Relaxed point defects in CuGa2Rh3 (P-3m1)

Each is one defect in a periodic cell, named by the atoms that it adds and removes. Nearby atoms may have rearranged, and its site needn't be the most stable one. Unless it was free, the lattice is the bulk crystal's, which may come from another functional.

One Cu vacancy (Cu11Ga24Rh36), relaxed in r2SCAN:
71
Lattice="8.4068 0 -5.1771 -4.2034 7.2805 -5.1771 4.2034 7.2805 5.1771" pbc="T T T"
Rh 4.203 7.281 -7.779
Ga 4.202 4.861 -6.822
Ga 2.109 8.491 -6.822
Ga 6.299 8.489 -6.822
Rh 2.094 6.065 -6.095
Rh 6.311 6.062 -6.095
Rh 4.205 9.715 -6.095
Cu 2.102 3.64 -5.177
Cu 6.314 3.635 -5.177
Cu -0.009 7.275 -5.177
Cu 4.203 7.281 -5.188
Cu 6.305 10.931 -5.177
Rh 6.326 1.206 -4.275
Rh -0.003 4.847 -4.253
Rh 4.209 4.851 -4.264
Rh 8.414 4.854 -4.253
Rh -2.119 8.48 -4.275
Rh 2.097 8.491 -4.264
Rh 6.305 8.5 -4.264
Rh 4.2 12.14 -4.253
Rh 8.403 12.156 -4.275
Ga 4.231 2.416 -3.55
Ga 8.411 2.406 -3.55
Ga -2.121 6.074 -3.55
Ga -0.023 9.689 -3.55
Ga 8.402 9.736 -3.55
Ga 6.321 13.361 -3.55
Ga 2.103 6.061 -3.541
Ga 6.31 6.071 -3.541
Ga 4.198 9.709 -3.541
Rh 4.203 0 -2.589
Rh -2.102 3.64 -2.589
Rh 2.112 3.63 -2.589
Rh 6.319 3.644 -2.588
Rh -0.004 7.266 -2.588
Rh 4.203 7.281 -2.589
Rh 8.41 7.295 -2.589
Rh 2.088 10.917 -2.589
Rh 6.294 10.931 -2.588
Ga 2.086 1.2 -1.627
Ga 0.005 4.825 -1.627
Ga 4.209 4.852 -1.636
Ga 8.43 4.872 -1.627
Ga 2.097 8.49 -1.636
Ga 6.304 8.5 -1.636
Ga 10.528 8.487 -1.627
Ga 4.176 12.145 -1.627
Ga -0.004 12.155 -1.627
Rh 0.004 2.405 -0.902
Rh 4.207 2.421 -0.924
Rh 2.102 6.061 -0.913
Rh 6.31 6.07 -0.913
Rh 10.526 6.081 -0.902
Rh -0.007 9.707 -0.924
Rh 4.198 9.71 -0.913
Rh 8.41 9.714 -0.924
Rh 2.081 13.355 -0.902
Cu 2.102 3.63 0
Cu 6.305 3.64 0
Cu 0 7.281 0
Cu 4.203 7.281 0.011
Cu 8.416 7.286 0
Cu 2.093 10.926 0
Rh 4.202 4.846 0.918
Rh 2.096 8.499 0.918
Rh 6.313 8.496 0.918
Ga 2.108 6.072 1.645
Ga 6.298 6.07 1.645
Ga 4.205 9.7 1.645
Rh 2.102 3.64 2.589
Rh 4.203 7.281 2.601
